Relaxed structures from a DFT study of SiH3SiH adsorbed on Ni/Si-terminated NiSi(111)

They can include metastable forms and reference structures, such as a clean host or a free molecule. Learned potentials proposed many of the starting structures, and made any amorphous part.

A slab (H4Ni42Si50), relaxed in rev-vdW-DF2 with the first 51 atoms held:
96
Lattice="12.2077 0 0 -3.6401 9.4845 0 0 0 25" pbc="T T F"
Si 10.925 0.632 6
Si 5.643 3.794 6
Si 0.36 6.955 6
Ni 10.224 2.833 6.214
Ni 4.942 5.995 6.214
Ni -0.341 9.156 6.214
Si 5.426 0.475 6.349
Si 0.144 3.637 6.349
Si 7.069 6.798 6.349
Si 1.746 1.488 6.425
Si 8.671 4.65 6.425
Si 3.389 7.811 6.425
Ni 3.874 2.291 6.56
Ni -1.409 5.453 6.56
Ni 5.516 8.614 6.56
Si 8.455 1.331 6.774
Si 3.172 4.492 6.774
Si -2.11 7.654 6.774
Ni 6.365 2.25 7.511
Ni 1.083 5.412 7.511
Ni 8.008 8.573 7.511
Ni -0.119 1.743 7.78
Ni 6.806 4.905 7.78
Ni 1.523 8.066 7.78
Si 9.998 2.662 8.517
Si 4.716 5.824 8.517
Si -0.567 8.985 8.517
Ni 2.372 1.702 8.731
Ni 9.297 4.863 8.731
Ni 4.015 8.025 8.731
Si 6.102 0.357 8.942
Si 4.499 2.505 8.866
Si 0.82 3.518 8.942
Si -0.783 5.667 8.866
Si 7.745 6.68 8.942
Si 6.142 8.828 8.866
Ni 8.229 1.16 9.077
Ni 2.947 4.321 9.077
Ni -2.336 7.483 9.077
Si 0.603 0.2 9.291
Si 7.528 3.361 9.291
Si 2.246 6.522 9.291
Ni 10.721 1.119 10.028
Ni 5.438 4.28 10.028
Ni 0.156 7.441 10.028
Ni 4.236 0.612 10.296
Ni -1.046 3.773 10.296
Ni 5.879 6.934 10.296
Si 2.147 1.531 11.033
Si 9.072 4.692 11.033
Si 3.789 7.854 11.033
Ni 6.735 0.559 11.211
Ni 1.433 3.728 11.235
Ni 8.354 6.886 11.261
Si 8.869 1.359 11.413
Si 3.562 4.499 11.391
Si -1.709 7.656 11.418
Si 5.182 2.364 11.467
Si -0.097 5.531 11.511
Si 6.813 8.7 11.475
Ni 0.377 0.006 11.586
Ni 7.312 3.169 11.57
Ni 2.042 6.36 11.614
Si -0.315 2.229 11.794
Si 6.615 5.384 11.779
Si 1.319 8.563 11.791
Ni 4.478 6.269 12.531
Ni -0.814 9.451 12.54
Ni 9.778 3.151 12.552
Ni 3.292 2.573 12.82
Ni 4.924 8.941 12.815
Ni -1.988 5.777 12.879
Si 6.557 0.286 13.599
Si 1.308 3.463 13.637
Ni 5.733 2.507 13.688
Si 8.155 6.604 13.669
Ni 7.338 8.827 13.72
Ni 0.499 5.699 13.752
Si 0.914 0.018 13.941
Si 7.862 3.184 13.933
Si 4.213 4.341 13.94
Si 9.507 1.232 14.014
Ni -0.488 1.864 13.986
Ni 6.416 5.009 13.954
Si -1.067 7.559 14.048
Ni 1.124 8.192 13.965
Si 2.655 6.418 14.128
Si 4.2 0.901 14.229
Si -1.044 4.08 14.231
Si 5.731 7.256 14.267
Si 4.085 7.072 15.965
H 7.254 0.743 16.392
H 4.283 5.925 16.921
Si 3.602 8.993 17.236
H 2.26 8.854 17.88
H 4.643 9.135 18.301

A slab (H4Ni42Si50), relaxed in rev-vdW-DF2 with the first 51 atoms held:
96
Lattice="12.2077 0 0 -3.6401 9.4845 0 0 0 25" pbc="T T F"
Si 10.925 0.632 6
Si 5.643 3.794 6
Si 0.36 6.955 6
Ni 10.224 2.833 6.214
Ni 4.942 5.995 6.214
Ni -0.341 9.156 6.214
Si 5.426 0.475 6.349
Si 0.144 3.637 6.349
Si 7.069 6.798 6.349
Si 1.746 1.488 6.425
Si 8.671 4.65 6.425
Si 3.389 7.811 6.425
Ni 3.874 2.291 6.56
Ni -1.409 5.453 6.56
Ni 5.516 8.614 6.56
Si 8.455 1.331 6.774
Si 3.172 4.492 6.774
Si -2.11 7.654 6.774
Ni 6.365 2.25 7.511
Ni 1.083 5.412 7.511
Ni 8.008 8.573 7.511
Ni -0.119 1.743 7.78
Ni 6.806 4.905 7.78
Ni 1.523 8.066 7.78
Si 9.998 2.662 8.517
Si 4.716 5.824 8.517
Si -0.567 8.985 8.517
Ni 2.372 1.702 8.731
Ni 9.297 4.863 8.731
Ni 4.015 8.025 8.731
Si 6.102 0.357 8.942
Si 4.499 2.505 8.866
Si 0.82 3.518 8.942
Si -0.783 5.667 8.866
Si 7.745 6.68 8.942
Si 6.142 8.828 8.866
Ni 8.229 1.16 9.077
Ni 2.947 4.321 9.077
Ni -2.336 7.483 9.077
Si 0.603 0.2 9.291
Si 7.528 3.361 9.291
Si 2.246 6.522 9.291
Ni 10.721 1.119 10.028
Ni 5.438 4.28 10.028
Ni 0.156 7.441 10.028
Ni 4.236 0.612 10.296
Ni -1.046 3.773 10.296
Ni 5.879 6.934 10.296
Si 2.147 1.531 11.033
Si 9.072 4.692 11.033
Si 3.789 7.854 11.033
Ni 6.716 0.543 11.23
Ni 1.442 3.721 11.23
Ni 8.372 6.885 11.211
Si 8.857 1.343 11.418
Si 3.587 4.511 11.436
Si -1.695 7.649 11.429
Si 5.181 2.369 11.462
Si -0.098 5.511 11.545
Ni 2.023 6.306 11.54
Si 6.804 8.689 11.498
Ni 0.379 0.002 11.576
Ni 7.313 3.168 11.575
Si -0.347 2.21 11.773
Si 6.629 5.394 11.791
Si 1.287 8.543 11.8
Ni 9.768 3.15 12.55
Ni 4.489 6.303 12.595
Ni -0.826 9.467 12.558
Ni 3.294 2.613 12.802
Ni -1.949 5.761 12.915
Ni 4.904 8.943 12.877
Si 6.524 0.344 13.627
Si 1.251 3.328 13.576
Si 8.208 6.621 13.611
Ni 5.726 2.564 13.701
Si 2.614 6.895 13.694
Ni 7.338 8.86 13.728
Si 7.866 3.233 13.946
Ni 0.627 5.64 13.861
Si 0.898 0.044 13.956
Si 9.472 1.258 14.036
Ni -0.526 1.865 13.975
Ni 6.44 5.045 13.988
Ni 1.014 8.353 14.031
Si 4.249 4.373 14.073
Si -1.109 7.574 14.056
Si 4.135 1.043 14.256
Si -1.081 4.072 14.278
Si 5.86 7.234 14.276
Si 2.342 4.918 15.422
H 1.967 3.65 16.168
H 3.781 7.543 16.471
Si 2.808 6.563 17.061
H 1.57 7.301 17.453
H 3.438 5.94 18.267

A slab (H4Ni42Si50), relaxed in rev-vdW-DF2 with the first 51 atoms held:
96
Lattice="12.2077 0 0 -3.6401 9.4845 0 0 0 25" pbc="T T F"
Si 10.925 0.632 6
Si 5.643 3.794 6
Si 0.36 6.955 6
Ni 10.224 2.833 6.214
Ni 4.942 5.995 6.214
Ni -0.341 9.156 6.214
Si 5.426 0.475 6.349
Si 0.144 3.637 6.349
Si 7.069 6.798 6.349
Si 1.746 1.488 6.425
Si 8.671 4.65 6.425
Si 3.389 7.811 6.425
Ni 3.874 2.291 6.56
Ni -1.409 5.453 6.56
Ni 5.516 8.614 6.56
Si 8.455 1.331 6.774
Si 3.172 4.492 6.774
Si -2.11 7.654 6.774
Ni 6.365 2.25 7.511
Ni 1.083 5.412 7.511
Ni 8.008 8.573 7.511
Ni -0.119 1.743 7.78
Ni 6.806 4.905 7.78
Ni 1.523 8.066 7.78
Si 9.998 2.662 8.517
Si 4.716 5.824 8.517
Si -0.567 8.985 8.517
Ni 2.372 1.702 8.731
Ni 9.297 4.863 8.731
Ni 4.015 8.025 8.731
Si 6.102 0.357 8.942
Si 4.499 2.505 8.866
Si 0.82 3.518 8.942
Si -0.783 5.667 8.866
Si 7.745 6.68 8.942
Si 6.142 8.828 8.866
Ni 8.229 1.16 9.077
Ni 2.947 4.321 9.077
Ni -2.336 7.483 9.077
Si 0.603 0.2 9.291
Si 7.528 3.361 9.291
Si 2.246 6.522 9.291
Ni 10.721 1.119 10.028
Ni 5.438 4.28 10.028
Ni 0.156 7.441 10.028
Ni 4.236 0.612 10.296
Ni -1.046 3.773 10.296
Ni 5.879 6.934 10.296
Si 2.147 1.531 11.033
Si 9.072 4.692 11.033
Si 3.789 7.854 11.033
Ni 6.715 0.567 11.236
Ni 8.377 6.884 11.211
Ni 1.429 3.725 11.262
Si 8.844 1.335 11.392
Si 3.574 4.496 11.418
Si -1.696 7.682 11.411
Si 5.184 2.37 11.51
Si -0.112 5.539 11.473
Si 6.823 8.686 11.469
Ni 0.385 0.007 11.572
Ni 7.323 3.199 11.615
Ni 2.019 6.329 11.586
Si -0.309 2.222 11.777
Si 6.602 5.403 11.79
Si 1.326 8.552 11.795
Ni 9.764 3.107 12.523
Ni 4.468 6.29 12.541
Ni -0.789 9.473 12.554
Ni -2.001 5.78 12.808
Ni 4.933 8.899 12.825
Ni 3.294 2.615 12.878
Si 6.587 0.298 13.639
Si 8.201 6.615 13.599
Si 1.228 3.441 13.67
Ni 0.41 5.662 13.718
Ni 7.375 8.832 13.693
Ni 5.778 2.535 13.75
Si 0.937 0.029 13.936
Si 9.495 1.189 13.939
Si 2.554 6.339 13.941
Ni -0.511 1.849 13.953
Si 4.214 4.396 14.048
Ni 6.405 5.031 13.963
Si -1.061 7.551 14.012
Ni 1.152 8.185 13.986
Si 7.934 3.252 14.116
Si 4.236 0.918 14.233
Si 5.841 7.224 14.229
Si -1.199 4.091 14.266
Si 9.34 3.961 15.946
H 9.032 5.31 16.541
H 9.466 0.981 17.12
Si 9.481 2.367 17.676
H 10.741 2.563 18.456
H 8.313 2.534 18.594

A slab (H4Ni42Si50), relaxed in rev-vdW-DF2 with the first 51 atoms held:
96
Lattice="12.2077 0 0 -3.6401 9.4845 0 0 0 25" pbc="T T F"
Si 10.925 0.632 6
Si 5.643 3.794 6
Si 0.36 6.955 6
Ni 10.224 2.833 6.214
Ni 4.942 5.995 6.214
Ni -0.341 9.156 6.214
Si 5.426 0.475 6.349
Si 0.144 3.637 6.349
Si 7.069 6.798 6.349
Si 1.746 1.488 6.425
Si 8.671 4.65 6.425
Si 3.389 7.811 6.425
Ni 3.874 2.291 6.56
Ni -1.409 5.453 6.56
Ni 5.516 8.614 6.56
Si 8.455 1.331 6.774
Si 3.172 4.492 6.774
Si -2.11 7.654 6.774
Ni 6.365 2.25 7.511
Ni 1.083 5.412 7.511
Ni 8.008 8.573 7.511
Ni -0.119 1.743 7.78
Ni 6.806 4.905 7.78
Ni 1.523 8.066 7.78
Si 9.998 2.662 8.517
Si 4.716 5.824 8.517
Si -0.567 8.985 8.517
Ni 2.372 1.702 8.731
Ni 9.297 4.863 8.731
Ni 4.015 8.025 8.731
Si 6.102 0.357 8.942
Si 4.499 2.505 8.866
Si 0.82 3.518 8.942
Si -0.783 5.667 8.866
Si 7.745 6.68 8.942
Si 6.142 8.828 8.866
Ni 8.229 1.16 9.077
Ni 2.947 4.321 9.077
Ni -2.336 7.483 9.077
Si 0.603 0.2 9.291
Si 7.528 3.361 9.291
Si 2.246 6.522 9.291
Ni 10.721 1.119 10.028
Ni 5.438 4.28 10.028
Ni 0.156 7.441 10.028
Ni 4.236 0.612 10.296
Ni -1.046 3.773 10.296
Ni 5.879 6.934 10.296
Si 2.147 1.531 11.033
Si 9.072 4.692 11.033
Si 3.789 7.854 11.033
Ni 6.725 0.557 11.237
Ni 1.428 3.72 11.24
Ni 8.359 6.881 11.246
Si 8.859 1.355 11.409
Si 3.571 4.497 11.418
Si -1.71 7.675 11.41
Si 5.164 2.369 11.494
Si -0.115 5.541 11.467
Si 6.798 8.693 11.46
Ni 0.374 0.011 11.575
Ni 7.307 3.168 11.58
Ni 2.019 6.326 11.582
Si -0.328 2.225 11.802
Si 6.598 5.382 11.798
Si 1.326 8.548 11.791
Ni 4.481 6.293 12.537
Ni -0.791 9.459 12.53
Ni 9.769 3.141 12.563
Ni -2.003 5.794 12.829
Ni 3.269 2.618 12.866
Ni 4.931 8.94 12.869
Si 6.547 0.275 13.639
Si 1.214 3.444 13.621
Si 8.194 6.559 13.646
Ni 5.728 2.511 13.718
Ni 0.433 5.681 13.701
Ni 7.388 8.787 13.659
Si 0.952 0.005 13.934
Si 7.867 3.218 13.948
Si 2.57 6.346 13.941
Si 9.521 1.231 13.991
Ni -0.498 1.799 14.027
Si 4.204 4.394 14.038
Ni 6.411 5.01 13.99
Si -1.058 7.56 14.026
Ni 1.146 8.177 13.981
Si 4.194 0.904 14.231
Si 5.842 7.217 14.218
Si -1.173 4.177 14.283
Si 11.05 2.737 16.074
H 1.831 3.42 16.669
H 9.748 2.492 16.778
Si 0.721 2.809 17.466
H 1.116 1.415 17.836
H 0.511 3.6 18.717

A slab (H4Ni42Si50), relaxed in rev-vdW-DF2 with the first 51 atoms held:
96
Lattice="12.2077 0 0 -3.6401 9.4845 0 0 0 25" pbc="T T F"
Si 10.925 0.632 6
Si 5.643 3.794 6
Si 0.36 6.955 6
Ni 10.224 2.833 6.214
Ni 4.942 5.995 6.214
Ni -0.341 9.156 6.214
Si 5.426 0.475 6.349
Si 0.144 3.637 6.349
Si 7.069 6.798 6.349
Si 1.746 1.488 6.425
Si 8.671 4.65 6.425
Si 3.389 7.811 6.425
Ni 3.874 2.291 6.56
Ni -1.409 5.453 6.56
Ni 5.516 8.614 6.56
Si 8.455 1.331 6.774
Si 3.172 4.492 6.774
Si -2.11 7.654 6.774
Ni 6.365 2.25 7.511
Ni 1.083 5.412 7.511
Ni 8.008 8.573 7.511
Ni -0.119 1.743 7.78
Ni 6.806 4.905 7.78
Ni 1.523 8.066 7.78
Si 9.998 2.662 8.517
Si 4.716 5.824 8.517
Si -0.567 8.985 8.517
Ni 2.372 1.702 8.731
Ni 9.297 4.863 8.731
Ni 4.015 8.025 8.731
Si 6.102 0.357 8.942
Si 4.499 2.505 8.866
Si 0.82 3.518 8.942
Si -0.783 5.667 8.866
Si 7.745 6.68 8.942
Si 6.142 8.828 8.866
Ni 8.229 1.16 9.077
Ni 2.947 4.321 9.077
Ni -2.336 7.483 9.077
Si 0.603 0.2 9.291
Si 7.528 3.361 9.291
Si 2.246 6.522 9.291
Ni 10.721 1.119 10.028
Ni 5.438 4.28 10.028
Ni 0.156 7.441 10.028
Ni 4.236 0.612 10.296
Ni -1.046 3.773 10.296
Ni 5.879 6.934 10.296
Si 2.147 1.531 11.033
Si 9.072 4.692 11.033
Si 3.789 7.854 11.033
Ni 6.726 0.568 11.236
Ni 1.448 3.726 11.238
Ni 8.374 6.881 11.19
Si 8.847 1.356 11.434
Si 3.578 4.513 11.406
Si -1.708 7.67 11.425
Si 5.196 2.369 11.484
Si -0.13 5.52 11.503
Si 6.804 8.695 11.486
Ni 0.373 0.006 11.569
Ni 7.33 3.177 11.567
Ni 2.007 6.334 11.582
Si -0.284 2.222 11.771
Si 6.612 5.369 11.806
Si 1.325 8.553 11.786
Ni 9.879 3.107 12.446
Ni 4.495 6.297 12.532
Ni -0.805 9.469 12.542
Ni 3.31 2.62 12.848
Ni -2.029 5.763 12.894
Ni 4.922 8.933 12.853
Si 8.137 6.776 13.499
Si 6.55 0.285 13.624
Si 1.263 3.413 13.638
Ni 5.716 2.523 13.742
Ni 0.441 5.655 13.717
Ni 7.301 8.892 13.752
Si 0.904 0.031 13.947
Si 2.591 6.354 13.93
Si 9.437 1.334 13.981
Ni -0.519 1.87 13.961
Si 4.254 4.405 14.027
Ni 6.481 4.998 14.017
Si -1.042 7.598 14.036
Ni 1.163 8.181 13.973
Si 4.186 0.9 14.223
Si -1.119 4.055 14.282
Si 5.78 7.228 14.286
Si 7.675 2.824 14.828
Si 8.87 4.926 14.876
H 7.509 2.583 16.312
Si 9.1 6.067 16.934
H 8.329 7.348 16.945
H -1.664 6.35 17.199
H 8.572 5.163 18
